Relaxed surfaces of MgSn7Pt4 (P-43m)

Miller indices refer to the conventional cell with roughly a = 6.4 Å. A slab's termination, or an adsorbate's site, needn't be the most stable one. Unless it was free, the lattice is the bulk crystal's, which may come from another functional.

A (111) slab (3 Mg, 12 Pt and 21 Sn atoms), relaxed in r2SCAN with the first 12 atoms held:
36
Lattice="9.0836 0 0 4.5418 7.8666 0 0 0 23.5909" pbc="T T F"
Sn 0 0 10.868
Sn 4.542 0 10.868
Sn 2.271 3.933 10.868
Sn 6.813 3.933 10.868
Pt 2.283 1.318 11.8
Pt 6.8 1.318 11.8
Pt 4.542 5.23 11.8
Pt 9.084 5.244 11.78
Mg 4.542 2.622 12.723
Sn 9.084 2.622 12.723
Sn 6.813 6.556 12.723
Sn 11.354 6.556 12.723
Sn 4.542 2.622 7.078
Sn 9.084 2.671 7.228
Sn 6.855 6.531 7.228
Sn 11.312 6.531 7.228
Pt 0 0 8.097
Pt 4.542 0.019 8.15
Pt 2.287 3.924 8.15
Pt 6.797 3.924 8.15
Sn 2.269 1.31 8.972
Sn 6.814 1.31 8.972
Sn 4.542 5.246 8.972
Mg 9.084 5.244 9.04
Sn 2.32 1.339 14.615
Sn 6.764 1.339 14.615
Sn 4.542 5.188 14.615
Sn 9.084 5.244 14.627
Pt 9.084 2.645 15.416
Pt 6.832 6.544 15.416
Pt 11.335 6.544 15.416
Pt 4.542 2.622 15.467
Mg 0 0 16.081
Sn 6.816 3.935 16.487
Sn 11.351 3.935 16.487
Sn 9.084 7.863 16.487

A (221) slab (5 Mg, 20 Pt and 35 Sn atoms), relaxed in r2SCAN with the first 20 atoms held:
60
Lattice="9.0836 0 0 4.5418 13.6254 0 0 0 25.0251" pbc="T T F"
Pt 4.542 6.8 10.916
Pt 9.084 6.809 10.892
Sn 4.542 1.514 11.442
Sn 9.084 1.514 11.442
Sn 6.813 8.327 11.442
Sn 11.354 8.327 11.442
Pt 2.283 3.036 11.98
Pt 6.8 3.036 11.98
Mg 4.542 4.542 12.513
Sn 9.084 4.542 12.513
Sn 6.813 11.354 12.513
Sn 11.354 11.354 12.513
Pt 9.084 12.864 13.033
Pt 4.542 12.856 13.057
Sn 2.271 0.757 13.583
Sn 6.813 0.757 13.583
Sn 4.542 7.57 13.583
Sn 9.084 7.57 13.583
Pt 6.8 9.092 14.121
Pt 11.367 9.092 14.121
Sn 4.542 2.97 7.151
Sn 9.084 3.068 7.242
Pt 2.307 4.412 7.927
Pt 6.776 4.412 7.927
Sn 4.542 6.056 8.064
Sn 6.874 12.796 8.282
Sn 11.294 12.796 8.282
Mg 9.084 5.907 8.373
Pt 4.542 0.732 8.847
Pt 9.084 0.696 8.785
Sn 4.542 9.042 9.1
Sn 9.084 9.121 9.215
Sn 2.249 2.151 9.312
Sn 6.835 2.151 9.312
Pt 6.801 10.564 9.891
Pt 11.366 10.564 9.891
Sn 4.542 12.074 10.341
Sn 2.33 5.32 10.409
Sn 6.753 5.32 10.409
Mg 9.084 12.057 10.399
Mg 4.542 10.564 14.617
Sn 9.084 10.551 14.621
Sn 2.329 3.843 14.676
Sn 6.755 3.843 14.676
Pt 9.084 5.339 15.112
Pt 4.542 5.37 15.166
Sn 4.542 0 15.766
Sn 4.542 13.604 15.764
Sn 6.826 6.821 15.921
Sn 11.341 6.821 15.921
Pt 2.295 1.504 16.17
Pt 6.788 1.504 16.17
Mg 9.084 2.961 16.426
Sn 6.76 9.81 16.823
Sn 11.407 9.81 16.823
Sn 4.542 3.065 16.851
Pt 4.542 11.331 17.131
Pt 9.084 11.318 17.136
Sn 6.817 12.869 17.836
Sn 11.35 12.869 17.836

A (110) slab (3 Mg, 12 Pt and 21 Sn atoms), relaxed in r2SCAN with the first 12 atoms held:
36
Lattice="6.4231 0 0 0 9.0836 0 0 0 25.6868" pbc="T T F"
Sn 0 0 11.702
Sn 3.212 0 11.702
Pt 4.826 2.283 11.702
Mg 0 4.542 11.702
Sn 3.212 4.542 11.702
Pt 4.826 6.8 11.702
Pt 1.597 0 13.985
Sn 0 2.271 13.973
Sn 3.212 2.271 13.973
Pt 1.597 4.542 13.96
Sn 0 6.813 13.973
Sn 3.212 6.813 13.973
Sn 3.24 0 7.027
Sn 0.008 4.542 7.023
Sn 3.148 4.542 6.954
Mg 6.311 0 7.351
Pt 4.797 2.315 7.371
Pt 4.797 6.768 7.371
Pt 1.586 0 9.425
Sn 3.165 2.253 9.424
Sn 3.165 6.831 9.424
Sn 0.028 2.346 9.453
Pt 1.652 4.542 9.462
Sn 0.028 6.737 9.453
Mg 6.396 0 16.217
Pt 4.793 2.277 16.198
Sn 6.372 4.542 16.247
Pt 4.793 6.807 16.198
Sn 3.239 0 16.289
Sn 3.202 4.542 16.319
Pt 1.567 0 18.33
Pt 1.539 4.542 18.367
Sn 6.367 2.211 18.546
Sn 6.367 6.873 18.546
Sn 3.209 2.28 18.669
Sn 3.209 6.804 18.669

A (211) slab (4 Mg, 16 Pt and 28 Sn atoms), relaxed in r2SCAN with the first 18 atoms held:
48
Lattice="9.0836 0 0 0 11.1251 0 0 0 24.8159" pbc="T T F"
Mg 0 3.708 11.093
Sn 4.542 3.708 11.093
Pt 0 6.475 11.093
Pt 4.542 6.495 11.079
Sn 0 9.271 11.093
Sn 4.542 9.271 11.093
Sn 2.271 1.854 12.404
Sn 6.813 1.854 12.404
Sn 2.271 7.417 12.404
Sn 6.813 7.417 12.404
Pt 2.283 10.203 12.412
Pt 6.8 10.203 12.412
Sn 0 0 13.716
Mg 4.542 0 13.716
Pt 0 2.786 13.701
Pt 4.542 2.766 13.716
Sn 0 5.563 13.716
Sn 4.542 5.563 13.716
Sn 2.291 9.547 7.21
Sn 6.805 9.497 7.215
Pt 6.99 6.921 7.563
Sn 4.542 1.933 8.355
Sn 9.08 1.976 8.49
Sn 0.301 7.498 8.459
Pt 0.014 10.351 8.541
Mg 4.629 7.533 8.592
Pt 4.524 10.274 8.564
Sn 2.267 5.513 9.705
Sn 6.857 5.502 9.75
Sn 2.275 0.093 9.797
Sn 6.806 0.065 9.784
Pt 2.288 2.798 9.835
Pt 6.791 2.77 9.818
Pt 2.306 6.516 14.966
Pt 6.783 6.467 14.958
Sn 6.757 9.2 15.019
Sn 2.326 9.253 15.024
Sn 2.246 3.765 15.067
Sn 6.815 3.743 15.219
Mg 0 7.458 16.079
Pt 9.065 10.122 16.195
Sn 4.649 1.755 16.318
Pt 4.56 10.125 16.26
Sn 4.535 7.333 16.44
Sn 8.871 1.835 16.453
Pt 2.248 2.309 17.219
Sn 2.24 10.829 17.621
Sn 6.835 10.878 17.604
